Relaxed structures from a DFT study of a Ga dangling bond (backed by three N) near the interface of Al2O3 on Al0.25Ga0.75N(0001)

They can include metastable forms and reference structures, such as a clean host or a free molecule. Learned potentials proposed many of the starting structures, and made any amorphous part.

A reaction's end (Al71FGa56H4N75O79, net moment 1 μB), relaxed in r2SCAN:
286
Lattice="11.4785 0 0 -0.4415 11.47 0 -0.3357 -0.4538 23.5157" pbc="T T T"
N 3.489 0.888 0.015
N 5.575 3.18 0.039
N 2.527 4.001 0.122
N 10.947 4.798 0.114
N 7.842 5.498 0.068
N 0.798 10.094 0.062
N 0.353 1.685 0.198
N 8.721 2.401 0.153
N 4.709 6.293 0.206
N 6.918 8.596 0.187
N 6.534 0.167 0.316
N 1.733 7.085 0.278
N 10.038 7.847 0.326
N 3.945 9.332 0.255
N 9.11 10.924 0.331
Al 5.172 1.46 0.729
Ga 2.179 2.181 0.725
Ga 7.347 3.723 0.691
Ga 10.473 3.01 0.751
Ga 4.319 4.467 0.769
Ga 1.218 5.257 0.804
Ga 9.569 6.004 0.811
Ga 6.537 6.766 0.783
Al 3.484 7.576 0.848
Ga 2.562 10.626 0.762
Ga 10.953 11.342 0.808
Al 8.28 0.722 0.883
Ga 0.352 8.356 0.853
Ga 8.664 9.094 0.902
Al 5.662 9.84 0.862
N 5.168 1.397 2.672
N 2.15 2.173 2.7
N 10.512 2.975 2.705
N 7.394 3.731 2.689
N 4.312 4.495 2.727
N 6.519 6.805 2.737
N 3.394 7.565 2.734
N 5.657 9.899 2.748
N 2.548 10.674 2.723
N 8.236 0.688 2.761
N 1.236 5.31 2.757
N 9.608 6.02 2.764
N 0.39 8.312 2.794
N 8.72 9.097 2.818
N 10.944 11.376 2.75
Al 6.499 0.19 3.344
Al 3.44 0.937 3.339
Ga 5.634 3.197 3.321
Ga 2.544 3.981 3.343
Ga 0.362 1.703 3.355
Ga 8.731 2.48 3.356
Ga 10.947 4.753 3.379
Ga 7.828 5.509 3.358
Ga 4.749 6.289 3.353
Al 1.679 7.051 3.375
Ga 10.065 7.813 3.385
Ga 6.948 8.586 3.409
Ga 3.866 9.37 3.351
Ga 0.804 10.121 3.398
Ga 9.159 10.898 3.396
N 6.521 0.187 5.244
N 3.406 0.904 5.256
N 0.313 1.728 5.312
N 8.783 2.484 5.315
N 5.641 3.219 5.279
N 2.542 3.983 5.296
N 10.927 4.715 5.337
N 7.809 5.555 5.31
N 4.795 6.322 5.309
N 1.663 7.044 5.272
N 10.032 7.849 5.335
N 3.839 9.396 5.302
N 0.823 10.136 5.344
N 9.17 10.848 5.349
N 6.987 8.572 5.36
Ga 8.284 0.689 5.932
Ga 5.177 1.435 5.91
Ga 2.099 2.198 5.946
Al 10.507 2.967 5.944
Ga 7.412 3.744 5.912
Ga 4.319 4.514 5.89
Ga 1.222 5.263 5.949
Ga 9.606 6.034 5.918
Al 6.529 6.816 5.911
Ga 3.428 7.588 5.914
Ga 0.346 8.336 5.938
Al 8.733 9.096 5.936
Ga 5.633 9.879 5.923
Al 2.549 10.641 5.927
Ga 11.386 -0.074 5.966
N 4.272 4.505 7.83
N 6.534 6.822 7.798
N 8.754 9.113 7.834
N 2.566 10.618 7.827
N -0.061 -0.041 7.927
N 8.289 0.722 7.894
N 5.167 1.452 7.863
N 2.063 2.235 7.925
N 10.508 2.917 7.851
N 7.436 3.716 7.861
N 1.256 5.236 7.923
N 9.621 6.023 7.86
N 3.435 7.633 7.864
N 0.35 8.327 7.886
N 5.588 9.891 7.873
Al 8.754 2.475 8.447
Ga 5.63 3.246 8.44
Ga 4.759 6.309 8.413
Ga 6.964 8.63 8.45
Ga 6.512 0.205 8.527
Ga 3.401 0.929 8.517
Al 0.335 1.7 8.543
Al 2.575 3.979 8.477
Ga 10.912 4.733 8.504
Ga 7.843 5.537 8.463
Ga 1.682 7.064 8.504
Ga 10.059 7.804 8.507
Al 3.855 9.387 8.47
Ga 0.807 10.106 8.542
Ga 9.192 10.899 8.52
N 8.792 2.542 10.319
N 4.768 6.288 10.333
N 5.607 3.281 10.377
N 2.658 3.989 10.388
N 7.816 5.562 10.411
N 6.939 8.711 10.386
N 3.848 9.421 10.359
N 6.481 0.219 10.505
N 3.375 0.898 10.491
N 0.31 1.694 10.493
N 10.892 4.718 10.476
N 1.696 7.043 10.476
N 10.065 7.769 10.45
N 0.847 10.059 10.51
N 9.209 10.899 10.479
Ga 7.405 3.746 10.909
Ga 1.246 5.216 10.889
Ga 5.134 1.524 11.04
Al 10.473 2.953 11.038
Al 4.384 4.571 10.984
Ga 6.502 6.877 10.952
Ga 3.494 7.606 10.979
Ga 8.747 9.117 11.019
Al 5.591 9.912 11.001
Ga 8.311 0.755 11.111
Ga 2.091 2.24 11.066
Ga 0.341 8.264 11.142
Al 2.554 10.605 11.116
Ga -0.061 -0.169 11.199
Ga 9.546 6.02 11.172
O 4.735 4.75 12.748
O 1.198 5.006 12.723
O 6.59 7.323 12.726
O 5.212 9.825 12.708
O 7.338 3.406 12.751
O 3.841 7.433 12.787
O 9.125 8.872 12.816
O 4.749 2.021 12.862
O 10.441 3.016 12.864
O 2.567 10.789 12.919
O 1.885 2.434 12.993
O 9.002 6.069 13.013
O -0.259 10.729 13.006
O 0.259 7.875 13.051
F 7.44 10.875 13.144
H 8.33 0.171 13.581
Al 5.699 3.391 13.625
Al 8.153 7.611 13.554
Al 8.789 2.872 13.692
Al 0.54 3.585 13.672
Al 5.293 8.253 13.695
Al 3.972 5.995 13.814
Al 0.852 6.377 13.79
Al 4.143 10.695 13.843
Al 10.584 9.162 13.946
Al 3.329 2.163 13.991
Al 1.144 11.146 14.188
O 8.702 1.219 14.481
O -0.349 5.343 14.599
O 2.401 6.153 14.686
O 5.525 0.371 14.821
Al 9.343 5.679 14.8
O 6.958 8.529 14.753
O 4.158 3.542 14.85
O 5.098 6.739 14.92
O 4.227 9.273 14.886
O 3.092 0.694 15.01
O 9.61 7.577 14.994
O 0.458 0.794 15.072
O 6.705 2.877 15.083
O 9.038 3.913 15.054
O 0.758 9.641 15.128
O 9.484 10.178 15.115
Al 10.204 0.425 15.243
Al 7.011 1.074 15.437
O 0.875 3.354 15.407
O 7.526 5.825 15.522
Al 7.994 9.534 15.82
Al 6.506 7.211 16.007
Al 7.504 4.118 16.183
Al -0.11 4.734 16.337
Al 4.488 0.743 16.361
Al 2.347 6.343 16.449
O 7.284 11.029 16.382
Al 0.554 1.933 16.551
Al 4.345 3.861 16.595
Al 4.024 9.013 16.576
O 10.271 1.321 16.724
O 9.745 5.678 16.815
O 2.507 8.09 16.759
Al 0.99 9.114 16.782
O 0.732 6.132 16.909
Al 9.647 7.466 16.903
O 6.136 1.323 17.042
O 7.987 8.169 16.974
O 3.809 2.266 17.142
O 5.932 4.408 17.228
O 5.31 7.927 17.226
O 3.267 5.109 17.308
O 10.806 8.774 17.3
O 3.944 10.65 17.304
O -0.206 3.403 17.554
O 8.483 3.697 17.673
Al 7.163 0.279 17.927
O 1.491 1.313 17.986
Al 9.607 2.383 17.952
O 1.567 9.807 18.37
O 8.488 1.097 18.643
Al 9.077 5.245 18.559
Al 3.284 2.238 18.831
O 9.721 7.109 18.86
Al 5.067 7.573 18.95
Al 10.271 9.201 18.974
Al 1.514 -0.083 19.1
Al 5.892 4.541 19.052
O 5.899 10.697 19.081
O 2.105 3.583 19.219
O 8.674 10.014 19.205
Al 4.079 10.566 19.218
O -0.641 10.918 19.177
Al 0.276 3.355 19.338
Al 2.923 5.216 19.254
O 4.649 5.91 19.312
O 3.742 8.725 19.264
O 1.688 6.558 19.37
O 3.394 0.526 19.47
O 10.553 2.052 19.476
O 4.794 3.186 19.534
O 10.641 4.835 19.497
Al 1.942 8.363 19.527
Al 9.839 0.384 19.568
O 7.526 5.122 19.576
Al -0.183 6.568 19.69
Al 7.103 9.596 19.724
O 6.495 8.002 19.809
O 0.114 8.423 19.951
O 1.574 -0.342 21.019
O 6.707 1.984 21.22
O 0.538 3.516 21.221
O 3.038 5.033 21.179
O 3.979 10.528 21.19
O 9.284 0.523 21.292
O 2.042 8.59 21.347
O 3.399 2.201 21.426
Al 5.223 2.848 21.428
O 5.789 4.673 21.427
O 8.926 3.762 21.472
Al 7.584 5.045 21.516
O 10.812 6.285 21.456
O 7.225 9.675 21.495
Al 3.175 0.375 21.551
O 8.014 6.841 21.606
O 4.815 7.555 21.597
O 10.013 9.196 21.618
Al 0.466 9.518 21.629
Al 10.585 4.461 21.712
Al 8.325 2.034 21.773
Al 2.231 3.55 21.757
Al 6.618 7.989 21.759
Al 4.463 5.809 21.855
Al 3.665 8.92 21.907
Al 9.625 7.457 22.015
Al 8.737 10.392 22.03
H 0.013 1.21 22.692
H 6.227 -0.304 22.806
H 1.362 6.653 22.772

A reaction's end (Al71FGa56H4N75O79, net moment 1 μB), relaxed in r2SCAN:
286
Lattice="11.4785 0 0 -0.4415 11.47 0 -0.3357 -0.4538 23.5157" pbc="T T T"
N 3.49 0.889 0.021
N 5.575 3.18 0.044
N 2.527 4.003 0.123
N 10.944 4.796 0.115
N 7.84 5.497 0.069
N 0.798 10.093 0.065
N 0.353 1.686 0.197
N 8.719 2.399 0.15
N 4.707 6.292 0.209
N 6.918 8.594 0.189
N 6.532 0.166 0.317
N 1.731 7.084 0.278
N 10.037 7.845 0.327
N 3.945 9.328 0.26
N 9.111 10.923 0.333
Al 5.172 1.462 0.729
Ga 2.179 2.183 0.721
Ga 10.47 3.009 0.747
Ga 7.346 3.722 0.685
Ga 4.319 4.466 0.768
Ga 1.215 5.257 0.801
Ga 9.566 6.002 0.808
Ga 6.535 6.764 0.781
Al 3.482 7.575 0.848
Ga 2.562 10.626 0.759
Ga 10.953 11.343 0.806
Al 8.279 0.722 0.879
Ga 0.35 8.356 0.852
Ga 8.663 9.094 0.9
Al 5.661 9.839 0.861
N 5.164 1.4 2.674
N 2.145 2.178 2.698
N 10.507 2.979 2.703
N 7.39 3.735 2.688
N 4.307 4.499 2.728
N 6.514 6.808 2.737
N 3.388 7.568 2.735
N 5.652 9.902 2.749
N 2.544 10.677 2.722
N 8.232 0.691 2.76
N 1.232 5.314 2.756
N 9.604 6.024 2.763
N 0.386 8.316 2.793
N 8.717 9.1 2.818
N 10.94 11.38 2.75
Al 6.494 0.194 3.34
Al 3.435 0.941 3.333
Ga 0.358 1.708 3.349
Ga 8.726 2.485 3.35
Ga 5.629 3.203 3.315
Ga 2.539 3.986 3.339
Ga 3.86 9.373 3.346
Ga 10.942 4.758 3.373
Ga 7.824 5.513 3.353
Ga 4.743 6.293 3.35
Al 1.673 7.055 3.374
Ga 10.062 7.816 3.38
Ga 6.943 8.589 3.403
Ga 0.801 10.125 3.395
Ga 9.155 10.902 3.39
N 6.512 0.194 5.244
N 3.396 0.91 5.251
N 0.305 1.737 5.308
N 8.774 2.492 5.313
N 5.633 3.229 5.274
N 2.534 3.993 5.293
N 10.92 4.724 5.334
N 7.803 5.564 5.307
N 4.785 6.331 5.309
N 1.655 7.053 5.273
N 10.027 7.856 5.332
N 3.829 9.402 5.299
N 0.817 10.142 5.343
N 9.162 10.855 5.348
N 6.98 8.578 5.355
Ga 8.276 0.698 5.923
Ga 5.163 1.448 5.896
Ga 2.092 2.208 5.937
Al 10.499 2.978 5.934
Ga 7.402 3.754 5.903
Ga 4.31 4.523 5.886
Ga 1.214 5.272 5.946
Ga 9.599 6.043 5.915
Al 6.52 6.823 5.905
Ga 3.419 7.597 5.915
Ga 0.339 8.344 5.938
Al 8.725 9.1 5.925
Ga 5.622 9.881 5.91
Al 2.542 10.648 5.926
Ga 11.382 -0.065 5.955
N 5.146 1.469 7.85
N 10.495 2.934 7.84
N 4.262 4.517 7.827
N 6.523 6.832 7.792
N 8.744 9.116 7.824
N 2.557 10.629 7.829
N -0.068 -0.028 7.917
N 8.274 0.734 7.898
N 2.053 2.25 7.913
N 7.424 3.731 7.853
N 1.246 5.251 7.921
N 9.612 6.037 7.858
N 3.423 7.645 7.869
N 0.34 8.342 7.889
N 5.572 9.892 7.861
Al 8.744 2.502 8.428
Ga 5.62 3.26 8.437
Ga 4.749 6.321 8.411
Ga 6.953 8.637 8.44
Ga 6.473 0.208 8.479
Ga 3.383 0.945 8.514
Al 0.325 1.719 8.527
Al 2.564 3.992 8.473
Ga 10.904 4.747 8.499
Ga 7.832 5.55 8.458
Ga 1.67 7.077 8.51
Ga 10.052 7.815 8.509
Al 3.842 9.398 8.476
Ga 0.798 10.121 8.546
Ga 9.192 10.896 8.481
N 8.771 2.535 10.312
N 4.758 6.303 10.33
N 5.595 3.295 10.373
N 2.643 4.005 10.38
N 7.808 5.572 10.4
N 6.929 8.72 10.375
N 3.843 9.441 10.375
N 6.445 0.226 10.465
N 3.36 0.914 10.486
N 0.301 1.728 10.462
N 10.872 4.73 10.468
N 1.682 7.062 10.486
N 10.054 7.795 10.456
N 0.825 10.092 10.515
N 9.183 10.907 10.452
Ga 8.264 0.746 10.827
Ga 7.387 3.769 10.939
Ga 1.229 5.227 10.891
Ga 5.108 1.547 11.042
Al 10.458 2.966 11.045
Al 4.367 4.586 10.98
Ga 6.494 6.884 10.953
Ga 3.486 7.619 10.982
Ga 8.732 9.121 11.019
Al 5.587 9.92 10.995
Ga 2.075 2.259 11.067
Al 2.54 10.627 11.127
Ga -0.087 -0.121 11.207
Ga 9.537 6.034 11.163
Ga 0.329 8.291 11.163
F 8.222 1.151 12.62
H 10.627 0.57 12.75
O 4.696 4.774 12.738
O 1.171 4.992 12.716
O 6.597 7.339 12.722
O 5.358 9.902 12.737
O 7.301 3.519 12.771
O 3.868 7.489 12.784
O 9.057 8.968 12.841
O 4.732 2.033 12.86
O 10.395 3.002 12.858
O 2.613 10.791 12.925
O 1.86 2.429 12.987
O 9.019 6.126 12.99
O -0.163 10.607 13.02
O 0.228 7.858 13.057
Al 5.678 3.418 13.626
Al 8.153 7.636 13.559
Al 8.702 2.728 13.709
Al 0.486 3.573 13.676
Al 5.327 8.278 13.704
Al 3.971 6.034 13.803
Al 0.834 6.361 13.79
Al 4.193 10.724 13.839
Al 3.307 2.178 13.993
Al 10.564 9.128 14
Al 1.175 11.131 14.242
O -0.359 5.31 14.586
O 2.398 6.174 14.664
O 5.545 0.384 14.843
O 4.13 3.561 14.84
Al 9.33 5.653 14.757
O 6.972 8.537 14.764
O 8.725 1.305 14.87
O 5.102 6.756 14.916
O 4.25 9.292 14.872
O 3.09 0.705 15.019
O 9.005 3.91 14.991
O 9.637 7.579 14.983
O 0.444 0.77 15.083
O 6.663 2.877 15.073
O 0.787 9.624 15.164
O 9.477 10.163 15.159
Al 10.182 0.409 15.366
O 0.865 3.328 15.407
Al 7.04 1.069 15.486
O 7.532 5.828 15.493
Al 7.993 9.516 15.876
Al 6.517 7.199 16.012
Al 7.519 4.102 16.143
Al -0.113 4.718 16.332
Al 4.51 0.747 16.371
Al 2.354 6.342 16.434
O 7.226 10.95 16.465
Al 0.588 1.906 16.578
Al 4.354 3.864 16.582
Al 4.043 9.019 16.564
O 9.748 5.654 16.803
O 2.533 8.083 16.767
Al 1.009 9.092 16.809
O 10.403 1.182 16.909
O 0.731 6.134 16.87
Al 9.67 7.44 16.905
O 8 8.117 16.98
O 6.143 1.33 17.073
O 3.817 2.27 17.13
O 5.941 4.418 17.21
O 5.323 7.932 17.224
O 3.267 5.106 17.298
O 10.819 8.758 17.312
O 3.95 10.648 17.311
O -0.198 3.389 17.556
O 8.498 3.67 17.646
Al 7.152 0.277 17.968
O 1.548 1.32 18.027
Al 9.623 2.359 17.961
O 1.579 9.796 18.391
Al 9.08 5.22 18.545
O 8.483 1.099 18.669
Al 3.26 2.222 18.81
O 9.731 7.088 18.854
Al 5.073 7.569 18.946
Al 5.894 4.532 19.031
Al 10.28 9.195 18.98
Al 1.529 -0.096 19.128
O 5.896 10.693 19.122
O 2.105 3.586 19.221
Al 2.931 5.21 19.248
O 8.683 10.004 19.201
Al 4.084 10.555 19.232
O -0.623 10.905 19.211
Al 0.278 3.352 19.347
O 4.655 5.906 19.302
O 3.749 8.714 19.282
O 1.686 6.547 19.36
O 3.414 0.519 19.491
O 10.556 2.057 19.507
O 4.788 3.186 19.525
O 10.642 4.825 19.499
Al 1.95 8.347 19.541
Al 9.853 0.38 19.566
O 7.53 5.101 19.565
Al -0.184 6.557 19.694
Al 7.112 9.586 19.727
O 6.5 7.994 19.81
O 0.117 8.41 19.961
O 1.589 -0.35 21.036
O 6.704 1.981 21.221
O 0.544 3.52 21.229
O 3.042 5.036 21.178
O 3.983 10.519 21.209
O 9.287 0.514 21.293
O 3.404 2.203 21.436
Al 5.221 2.849 21.41
O 5.79 4.67 21.43
O 2.044 8.574 21.358
O 8.925 3.757 21.474
Al 7.584 5.037 21.506
O 10.812 6.277 21.459
O 7.236 9.662 21.498
Al 3.189 0.374 21.556
O 8.015 6.831 21.604
O 4.821 7.549 21.604
O 10.017 9.189 21.623
Al 0.469 9.511 21.632
Al 10.584 4.455 21.711
Al 8.326 2.026 21.765
Al 2.236 3.553 21.756
Al 6.621 7.981 21.758
Al 4.466 5.804 21.857
Al 3.668 8.911 21.911
Al 9.625 7.45 22.015
Al 8.743 10.387 22.031
H 0.011 1.209 22.691
H 6.223 -0.305 22.807
H 1.361 6.654 22.773

A reaction's end (Al71FGa56H4N75O79, net moment 1 μB), relaxed in r2SCAN:
286
Lattice="11.4785 0 0 -0.4415 11.47 0 -0.3357 -0.4538 23.5157" pbc="T T T"
N 3.491 0.887 0.02
N 5.576 3.18 0.044
N 2.527 4.002 0.126
N 10.946 4.798 0.116
N 7.841 5.498 0.069
N 0.801 10.094 0.064
N 0.354 1.686 0.2
N 8.72 2.401 0.152
N 4.709 6.293 0.207
N 6.919 8.597 0.187
N 6.534 0.167 0.32
N 1.733 7.084 0.28
N 10.038 7.847 0.327
N 3.947 9.331 0.258
N 9.112 10.924 0.331
Al 5.173 1.461 0.731
Ga 2.18 2.18 0.726
Ga 7.346 3.723 0.689
Ga 10.472 3.009 0.751
Ga 4.321 4.466 0.77
Ga 1.217 5.257 0.806
Ga 9.567 6.004 0.811
Ga 6.537 6.767 0.783
Al 3.484 7.576 0.848
Ga 2.564 10.626 0.763
Ga 10.954 11.342 0.808
Al 8.281 0.723 0.882
Ga 0.351 8.356 0.853
Ga 8.664 9.095 0.901
Al 5.664 9.84 0.864
N 5.166 1.396 2.676
N 2.148 2.171 2.703
N 10.51 2.973 2.706
N 7.392 3.73 2.691
N 4.31 4.494 2.73
N 6.517 6.804 2.739
N 3.392 7.564 2.736
N 2.547 10.672 2.726
N 8.234 0.687 2.762
N 1.234 5.308 2.759
N 9.606 6.018 2.766
N 0.388 8.311 2.795
N 8.718 9.095 2.819
N 5.655 9.897 2.751
N 10.943 11.375 2.752
Al 6.497 0.188 3.345
Al 3.439 0.936 3.34
Ga 5.633 3.196 3.322
Ga 2.542 3.979 3.344
Ga 0.36 1.702 3.355
Ga 8.729 2.479 3.356
Ga 10.944 4.751 3.379
Ga 7.825 5.507 3.359
Ga 4.747 6.287 3.354
Al 1.676 7.049 3.376
Ga 10.062 7.811 3.384
Ga 6.946 8.584 3.41
Ga 3.864 9.368 3.352
Ga 0.802 10.12 3.399
Ga 9.157 10.896 3.395
N 6.517 0.183 5.247
N 3.402 0.9 5.259
N 0.308 1.726 5.314
N 8.779 2.481 5.317
N 5.639 3.216 5.282
N 2.538 3.98 5.298
N 10.922 4.711 5.34
N 7.805 5.551 5.313
N 4.79 6.319 5.312
N 1.659 7.041 5.274
N 10.027 7.845 5.336
N 3.835 9.393 5.306
N 0.819 10.133 5.347
N 9.165 10.845 5.349
N 6.983 8.569 5.363
Ga 8.28 0.686 5.932
Ga 5.173 1.432 5.91
Ga 2.094 2.195 5.946
Al 10.502 2.964 5.947
Ga 7.409 3.739 5.916
Ga 4.315 4.51 5.89
Ga 1.217 5.259 5.949
Ga 9.6 6.031 5.919
Al 6.524 6.812 5.911
Ga 3.423 7.585 5.915
Ga 0.34 8.332 5.936
Al 8.728 9.094 5.937
Ga 5.628 9.876 5.924
Al 2.545 10.637 5.928
Ga 11.38 -0.076 5.965
N 4.267 4.499 7.832
N 6.527 6.816 7.8
N 8.746 9.109 7.836
N 2.56 10.612 7.831
N -0.07 -0.043 7.926
N 8.282 0.717 7.894
N 5.163 1.447 7.866
N 2.057 2.231 7.925
N 10.5 2.913 7.856
N 7.434 3.709 7.868
N 1.249 5.231 7.925
N 9.614 6.019 7.862
N 3.428 7.628 7.868
N 0.341 8.321 7.885
N 5.581 9.887 7.879
Ga 5.627 3.242 8.442
Ga 4.752 6.303 8.413
Ga 6.958 8.624 8.446
Ga 6.511 0.203 8.529
Ga 3.394 0.927 8.515
Al 0.328 1.696 8.544
Al 8.749 2.464 8.46
Al 2.569 3.974 8.478
Ga 10.905 4.728 8.505
Ga 7.837 5.531 8.467
Ga 1.672 7.059 8.504
Ga 10.051 7.8 8.508
Al 3.847 9.381 8.47
Ga 0.795 10.101 8.534
Ga 9.183 10.897 8.522
N 8.786 2.516 10.336
N 4.756 6.281 10.334
N 5.604 3.274 10.379
N 2.651 3.984 10.388
N 7.805 5.555 10.415
N 6.924 8.705 10.386
N 3.84 9.41 10.372
N 6.472 0.208 10.514
N 3.368 0.891 10.488
N 0.303 1.69 10.495
N 10.881 4.715 10.477
N 1.685 7.038 10.478
N 10.052 7.766 10.452
N 0.832 10.052 10.497
N 9.2 10.893 10.48
Ga 7.405 3.734 10.915
Ga 1.236 5.209 10.89
Ga 5.126 1.518 11.038
Al 10.466 2.949 11.046
Al 4.38 4.562 10.984
Ga 6.49 6.869 10.955
Ga 3.48 7.59 10.98
Ga 8.738 9.112 11.014
Al 5.568 9.904 10.966
Ga 2.084 2.234 11.065
Ga 0.328 8.263 11.143
Al 2.532 10.598 11.098
Ga -0.072 -0.174 11.195
Ga 8.308 0.739 11.162
Ga 9.536 6.017 11.175
O 7.352 3.393 12.749
O 4.74 4.751 12.745
O 1.197 5.006 12.724
O 6.561 7.344 12.724
O 5.273 9.909 12.748
O 3.842 7.451 12.791
O 9.07 8.905 12.823
O 4.75 2.013 12.859
O 10.442 3.024 12.865
O 2.537 10.739 12.888
O 1.887 2.43 12.991
O 8.987 6.089 13.01
O 0.234 7.874 13.044
O -0.273 10.716 12.995
H 6.398 10.455 13.217
F 7.256 10.898 13.54
Al 5.71 3.384 13.622
Al 8.127 7.615 13.554
Al 8.8 2.878 13.73
Al 0.54 3.58 13.671
Al 5.265 8.24 13.73
Al 3.967 5.989 13.814
Al 0.846 6.383 13.787
Al 10.555 9.164 13.949
Al 4.034 10.764 13.912
Al 3.332 2.161 13.985
Al 1.114 11.127 14.17
O 8.771 1.334 14.605
O -0.352 5.364 14.602
O 2.397 6.162 14.679
O 5.547 0.373 14.832
O 4.142 3.545 14.839
Al 9.341 5.708 14.803
O 6.933 8.525 14.758
O 3.146 0.622 14.937
O 5.081 6.743 14.929
O 4.205 9.289 14.879
O 9.597 7.597 14.988
O 0.474 0.8 15.065
O 6.699 2.89 15.068
O 9.043 3.962 15.057
O 0.763 9.63 15.121
O 9.508 10.182 15.127
Al 10.195 0.442 15.248
Al 7.1 1.031 15.365
O 0.872 3.356 15.405
O 7.519 5.839 15.524
Al 8.001 9.545 15.794
Al 6.507 7.217 16.023
Al 7.508 4.114 16.173
Al -0.116 4.739 16.334
Al 4.576 0.754 16.374
Al 2.352 6.341 16.447
O 7.305 11.015 16.399
Al 0.564 1.928 16.558
Al 4.359 3.86 16.583
Al 4.023 9.022 16.582
O 10.334 1.263 16.788
O 9.747 5.699 16.82
O 2.511 8.09 16.759
Al 0.992 9.114 16.779
O 0.741 6.125 16.914
Al 9.639 7.483 16.913
O 6.195 1.343 17.013
O 7.983 8.182 16.966
O 3.828 2.253 17.114
O 5.938 4.412 17.223
O 5.307 7.934 17.227
O 3.276 5.104 17.299
O 10.813 8.776 17.304
O 3.969 10.662 17.306
O -0.204 3.405 17.55
O 8.498 3.696 17.664
Al 7.19 0.292 17.919
Al 9.623 2.377 17.947
O 1.533 1.326 17.994
O 1.576 9.811 18.364
Al 9.078 5.244 18.553
O 8.501 1.109 18.659
Al 3.256 2.226 18.794
O 9.721 7.123 18.868
Al 5.891 4.539 19.045
Al 5.071 7.579 18.953
Al 10.28 9.209 18.978
Al 1.529 -0.084 19.105
O 5.915 10.715 19.082
O 2.104 3.589 19.209
O 8.688 10.023 19.216
Al 4.1 10.577 19.225
O -0.624 10.923 19.186
Al 0.277 3.37 19.339
Al 2.93 5.215 19.251
O 4.653 5.915 19.308
O 3.75 8.736 19.265
O 1.696 6.562 19.369
O 3.407 0.528 19.475
O 10.569 2.061 19.484
O 4.782 3.188 19.52
O 10.643 4.845 19.493
Al 1.951 8.367 19.526
Al 9.856 0.392 19.57
O 7.526 5.121 19.57
Al -0.179 6.575 19.688
Al 7.112 9.607 19.722
O 6.5 8.013 19.807
O 0.124 8.429 19.953
O 1.587 -0.343 21.023
O 6.707 1.99 21.219
O 0.544 3.531 21.222
O 3.043 5.034 21.178
O 3.992 10.532 21.197
O 9.294 0.528 21.296
O 2.051 8.591 21.348
O 3.403 2.204 21.436
Al 5.219 2.85 21.412
O 5.789 4.672 21.423
O 8.928 3.766 21.471
Al 7.584 5.045 21.511
O 10.816 6.288 21.457
O 7.231 9.678 21.496
Al 3.185 0.378 21.554
O 8.015 6.841 21.605
O 4.82 7.556 21.596
O 10.02 9.196 21.622
Al 0.473 9.518 21.629
Al 10.587 4.466 21.714
Al 8.327 2.036 21.769
Al 2.235 3.553 21.76
Al 6.622 7.993 21.756
Al 4.466 5.809 21.854
Al 3.671 8.923 21.909
Al 9.626 7.458 22.014
Al 8.744 10.395 22.027
H 0.013 1.209 22.693
H 6.226 -0.305 22.809
H 1.362 6.652 22.775
